Relaxed structures from a DFT study of SiH3SiH2 adsorbed on Ir(111) precovered with 1.9 acac per nm²

They can include metastable forms and reference structures, such as a clean host or a free molecule. Learned potentials proposed many of the starting structures, and made any amorphous part.

A slab (C15H26Ir150O6Si2, net moment 1 μB), relaxed in rev-vdW-DF2 with the first 100 atoms held:
199
Lattice="13.643 0 0 -6.8215 11.8152 0 0 0 32.5" pbc="T T F"
Ir 1.364 0.788 6
Ir 4.093 0.788 6
Ir 6.821 0.788 6
Ir 9.55 0.788 6
Ir 12.279 0.788 6
Ir 0 3.151 6
Ir 2.729 3.151 6
Ir 5.457 3.151 6
Ir 8.186 3.151 6
Ir 10.914 3.151 6
Ir -1.364 5.514 6
Ir 1.364 5.514 6
Ir 4.093 5.514 6
Ir 6.822 5.514 6
Ir 9.55 5.514 6
Ir -2.729 7.877 6
Ir 0 7.877 6
Ir 2.729 7.877 6
Ir 5.457 7.877 6
Ir 8.186 7.877 6
Ir -4.093 10.24 6
Ir -1.364 10.24 6
Ir 1.364 10.24 6
Ir 4.093 10.24 6
Ir 6.822 10.24 6
Ir 0 0 8.228
Ir 2.729 0 8.228
Ir 5.457 0 8.228
Ir 8.186 0 8.228
Ir 10.914 0 8.228
Ir -1.364 2.363 8.228
Ir 1.364 2.363 8.228
Ir 4.093 2.363 8.228
Ir 6.822 2.363 8.228
Ir 9.55 2.363 8.228
Ir -2.729 4.726 8.228
Ir 0 4.726 8.228
Ir 2.729 4.726 8.228
Ir 5.457 4.726 8.228
Ir 8.186 4.726 8.228
Ir -4.093 7.089 8.228
Ir -1.364 7.089 8.228
Ir 1.364 7.089 8.228
Ir 4.093 7.089 8.228
Ir 6.821 7.089 8.228
Ir -5.457 9.452 8.228
Ir -2.729 9.452 8.228
Ir 0 9.452 8.228
Ir 2.729 9.452 8.228
Ir 5.457 9.452 8.228
Ir 0 1.575 10.456
Ir 2.729 1.575 10.456
Ir 5.457 1.575 10.456
Ir 8.186 1.575 10.456
Ir 10.914 1.575 10.456
Ir -1.364 3.938 10.456
Ir 1.364 3.938 10.456
Ir 4.093 3.938 10.456
Ir 6.822 3.938 10.456
Ir 9.55 3.938 10.456
Ir -2.729 6.301 10.456
Ir 0 6.301 10.456
Ir 2.729 6.301 10.456
Ir 5.457 6.301 10.456
Ir 8.186 6.301 10.456
Ir -4.093 8.665 10.456
Ir -1.364 8.665 10.456
Ir 1.364 8.665 10.456
Ir 4.093 8.665 10.456
Ir 6.821 8.665 10.456
Ir -5.457 11.027 10.456
Ir -2.729 11.027 10.456
Ir 0 11.027 10.456
Ir 2.729 11.027 10.456
Ir 5.457 11.027 10.456
Ir 1.364 0.788 12.684
Ir 4.093 0.788 12.684
Ir 6.821 0.788 12.684
Ir 9.55 0.788 12.684
Ir 12.279 0.788 12.684
Ir 0 3.151 12.684
Ir 2.729 3.151 12.684
Ir 5.457 3.151 12.684
Ir 8.186 3.151 12.684
Ir 10.914 3.151 12.684
Ir -1.364 5.514 12.684
Ir 1.364 5.514 12.684
Ir 4.093 5.514 12.684
Ir 6.822 5.514 12.684
Ir 9.55 5.514 12.684
Ir -2.729 7.877 12.684
Ir 0 7.877 12.684
Ir 2.729 7.877 12.684
Ir 5.457 7.877 12.684
Ir 8.186 7.877 12.684
Ir -4.093 10.24 12.684
Ir -1.364 10.24 12.684
Ir 1.364 10.24 12.684
Ir 4.093 10.24 12.684
Ir 6.822 10.24 12.684
Ir 10.934 0.009 14.935
Ir -1.353 2.363 14.906
Ir 1.367 2.369 14.896
Ir 4.091 2.365 14.883
Ir 6.822 2.368 14.875
Ir 9.569 2.359 14.902
Ir -2.713 4.718 14.908
Ir -0.002 4.719 14.893
Ir 2.728 4.745 14.897
Ir 8.186 4.742 14.919
Ir 5.454 4.753 14.908
Ir -1.363 7.082 14.895
Ir 1.372 7.098 14.921
Ir 4.088 7.109 14.909
Ir 6.809 7.091 14.946
Ir 9.536 7.086 14.922
Ir -2.742 9.438 14.895
Ir 0.01 9.439 14.924
Ir 2.733 9.446 14.91
Ir 8.176 9.44 14.911
Ir -4.112 11.799 14.906
Ir -1.368 11.809 14.878
Ir 1.37 11.808 14.884
Ir 5.457 9.471 14.975
Ir -6.809 11.807 14.951
Ir 0.043 1.607 17.108
Ir 2.753 1.589 17.062
Ir 5.457 1.572 17.073
Ir 8.144 1.57 17.064
Ir 10.837 1.59 17.102
Ir 4.088 3.897 17.057
Ir 6.818 3.897 17.059
Ir 9.534 3.94 17.055
Ir 1.38 3.957 17.068
Ir -2.699 6.297 17.087
Ir -0.017 6.267 17.086
Ir 5.447 6.252 17.108
Ir 8.209 6.278 17.133
Ir 1.31 8.648 17.143
Ir 6.824 8.642 17.144
Ir -1.388 8.654 17.072
Ir 4.058 8.696 17.143
Ir -5.401 11.046 17.112
Ir -2.683 11.042 17.054
Ir -0.006 11.047 17.068
Ir 2.69 11.039 17.057
Ir -1.363 3.908 17.242
Ir 2.748 6.287 17.189
Ir -4.071 8.684 17.2
Ir 5.452 11.059 17.152
O 10.952 2.087 19.064
O 4.937 6.166 19.067
C 3.647 6.662 19.127
C -4.833 9.292 19.134
O -5.061 10.651 19.066
C -0.314 1.815 19.161
C -1.518 2.801 19.161
O 8.03 6.28 19.223
C 3.766 8.214 19.201
C 7.404 8.59 19.19
O 1.455 8.849 19.244
O 5.618 11.359 19.259
H 0.539 2.282 19.677
C 13.002 0.52 19.817
C 7.517 7.268 19.814
H 4.675 8.474 19.765
C 2.608 8.899 19.763
H 6.735 9.245 19.774
H 2.893 4.891 20.098
H -2.91 9.522 20.067
H -2.384 4.504 20.168
C 2.862 5.982 20.236
H 1.813 6.309 20.234
C -3.847 8.977 20.245
C -1.551 3.8 20.305
H -0.564 7.034 20.271
H -3.627 7.901 20.293
H -0.608 4.364 20.354
H 3.449 10.528 20.809
C 2.755 9.696 21.021
H 3.316 6.223 21.218
C 7.111 7.065 21.24
H -4.26 9.305 21.219
H 0.837 0.267 21.293
C 13.379 0.352 21.256
H -1.702 3.266 21.262
H 6.01 7.048 21.276
H 1.789 10.101 21.345
H 7.489 6.107 21.616
Si -0.882 7.341 21.698
H 6.114 11.257 21.678
H -0.548 1.235 21.846
H 3.208 9.086 21.819
H 7.459 7.898 21.87
H -0.913 8.82 21.904
H -2.237 6.791 22.025
H 0.99 4.966 22.895
Si 0.718 6.42 23.131
H 0.409 6.628 24.582
